Relaxed point defects in KBa7TeIV4O16 (P1)

Each is one defect in a periodic cell, named by the atoms that it adds and removes. Nearby atoms may have rearranged, and its site needn't be the most stable one. Unless it was free, the lattice is the bulk crystal's, which may come from another functional.

N in place of one O atom (Ba14I2K2NO31Te2V8, charge +1), relaxed in HSE06:
60
Lattice="6.5418 -3.9841 -7.5448 -5.8138 5.0015 -7.5443 6.5029 9.0961 -0.0514" pbc="T T T"
O 3.052 3.7 -14.337
V 2.592 5.317 -14.11
Ba 5.244 7.574 -13.881
Ba 0.978 2.488 -13.064
O 3.062 6.019 -12.617
V 6.961 5.091 -12.041
O 7.141 6.738 -11.572
O 3.134 2.705 -11.38
O 6.067 4.236 -10.874
I 3.85 9.08 -10.863
O 0.834 1.718 -10.337
Ba 3.647 5.024 -10.222
O 3.031 0.121 -10.141
V 2.554 1.779 -10.081
O 0.862 5.104 -9.92
Ba 8.231 3.033 -9.573
Ba 7.032 8.285 -9.394
Ba -1.191 3.114 -9.325
N 3.076 2.465 -8.529
O 9.062 6.949 -8.368
V 10.095 5.608 -8.301
V 0.801 5.757 -8.335
O -0.339 7 -8.282
Ba 1.486 9.204 -8.068
O 2.342 6.462 -8.04
Ba 4.393 -0.164 -7.866
O 9.115 1.203 -7.843
O -0.366 1.203 -7.672
O 11.613 6.137 -7.702
Te 4.597 3.324 -7.439
O 9.36 4.369 -7.386
O 0.331 4.531 -7.253
Te 2.41 12.753 -7.067
O 5.86 7.67 -6.965
O 6.707 0.312 -6.573
V 5.431 9.268 -6.55
O 3.732 9.296 -6.541
Ba 1.462 2.419 -6.09
O 2.489 -0.073 -5.995
O -0.295 9.101 -6.044
Ba 3.639 6.615 -5.765
K -1.492 6.198 -5.687
K 7.933 6.389 -5.725
O 5.94 9.806 -5.007
O 4.82 -0.74 -4.626
V 3.25 -0.098 -4.473
O 1.942 8.316 -4.54
Ba 6.146 1.737 -4.379
Ba 3.377 10.905 -4.291
O 5.81 6.54 -4.087
O 3.392 1.548 -3.976
O 2.415 -1.029 -3.327
O 3.457 5.407 -3.276
I 0.071 3.793 -3.13
O 5.794 3.953 -2.895
V 5.134 5.527 -2.915
Ba 6.496 8.608 -2.434
O 3.789 8.986 -2.337
Ba 3.297 2.984 -1.761
O 5.437 6.209 -1.38

N in place of one O atom (Ba14I2K2NO31Te2V8, atomic moments summing to 0.6 μB), relaxed in HSE06:
60
Lattice="6.5418 -3.9841 -7.5448 -5.8138 5.0015 -7.5443 6.5029 9.0961 -0.0514" pbc="T T T"
O 3.04 3.687 -14.404
V 2.588 5.297 -14.113
Ba 5.236 7.542 -13.831
Ba 0.93 2.5 -13.14
O 3.07 5.946 -12.603
V 6.949 5.052 -12.042
O 7.107 6.7 -11.57
O 3.045 2.676 -11.476
O 6.069 4.167 -10.889
I 3.766 9.036 -10.842
O 0.699 1.58 -10.525
O 2.98 0.007 -10.231
V 2.435 1.668 -10.217
Ba 3.613 4.804 -10.131
O 0.835 5.113 -9.892
Ba 8.235 3.066 -9.518
Ba -1.137 3.086 -9.39
Ba 6.987 8.233 -9.401
N 2.846 2.343 -8.694
V 10.131 5.661 -8.314
V 0.764 5.759 -8.308
O -0.371 7.008 -8.259
O 9.053 6.963 -8.343
Ba 4.37 -0.03 -7.97
O 2.302 6.45 -7.973
Ba 1.487 9.19 -8.042
O 5.167 -2.863 -7.773
O 9.115 1.223 -7.82
O -0.339 1.208 -7.689
O 9.486 4.42 -7.335
O 0.273 4.519 -7.253
Te 4.925 3.493 -7.23
Te 2.379 12.721 -7.095
O 5.896 7.695 -6.932
O 6.703 0.299 -6.576
O 3.76 9.303 -6.549
V 5.462 9.298 -6.545
Ba 1.59 2.452 -6.209
O 2.537 -0.072 -6.004
O -0.303 9.07 -6.048
Ba 3.693 6.609 -5.756
K -1.541 6.175 -5.696
K 7.924 6.351 -5.739
O 5.956 9.843 -5.004
O 4.843 -0.741 -4.584
O 1.944 8.311 -4.555
V 3.282 -0.077 -4.474
Ba 6.206 1.772 -4.377
Ba 3.359 10.91 -4.312
O 3.435 1.578 -4.009
O 5.837 6.57 -4.037
O 2.426 -0.977 -3.318
I 0.11 3.824 -3.19
O 3.468 5.441 -3.243
V 5.143 5.555 -2.875
O 5.79 3.973 -2.842
Ba 6.5 8.653 -2.447
O 3.761 9.007 -2.347
Ba 3.297 3.005 -1.792
O 5.428 6.233 -1.34

N in place of one O atom (Ba14I2K2NO31Te2V8, charge -1), loosely relaxed in HSE06:
60
Lattice="6.5418 -3.9841 -7.5448 -5.8138 5.0015 -7.5443 6.5029 9.0961 -0.0514" pbc="T T T"
O 3.035 3.697 -14.439
V 2.592 5.303 -14.09
Ba 5.244 7.531 -13.737
Ba 0.878 2.537 -13.237
O 3.086 5.895 -12.567
V 6.908 4.99 -12.029
O 2.939 2.608 -11.548
O 7.026 6.632 -11.516
O 6.034 4.049 -10.92
O 0.537 1.401 -10.755
I 3.695 8.979 -10.777
V 2.264 1.531 -10.363
O 2.93 -0.099 -10.317
Ba 3.586 4.523 -9.968
O 0.853 5.103 -9.85
Ba -1.048 3.041 -9.457
Ba 8.234 3.125 -9.419
Ba 6.948 8.17 -9.35
N 2.516 2.199 -8.843
V 10.196 5.745 -8.315
V 0.75 5.755 -8.273
O -0.386 7.005 -8.256
O 9.049 6.983 -8.299
Ba 4.346 0.155 -8.084
Ba 1.493 9.171 -8.003
O 5.235 -2.683 -7.92
O 2.283 6.424 -7.884
O 9.132 1.262 -7.771
O -0.341 1.212 -7.689
O 9.69 4.511 -7.253
O 0.238 4.505 -7.239
Te 5.356 3.761 -7.063
Te 2.367 12.72 -7.12
O 5.946 7.74 -6.852
O 6.706 0.308 -6.565
O 3.773 9.299 -6.531
V 5.477 9.337 -6.511
Ba 1.663 2.483 -6.272
O 2.621 -0.019 -6.022
O -0.317 9.036 -6.047
K -1.594 6.162 -5.699
K 7.891 6.233 -5.738
Ba 3.761 6.6 -5.724
O 5.96 9.917 -4.979
O 4.883 -0.716 -4.533
V 3.325 -0.041 -4.471
O 1.926 8.307 -4.546
Ba 6.278 1.823 -4.342
Ba 3.307 10.875 -4.322
O 3.464 1.613 -3.997
O 5.859 6.62 -3.955
O 2.444 -0.945 -3.336
I 0.143 3.932 -3.229
O 3.478 5.495 -3.176
O 5.782 4.014 -2.757
V 5.151 5.602 -2.799
Ba 6.522 8.706 -2.454
O 3.749 9.038 -2.334
Ba 3.304 3.05 -1.795
O 5.424 6.271 -1.262
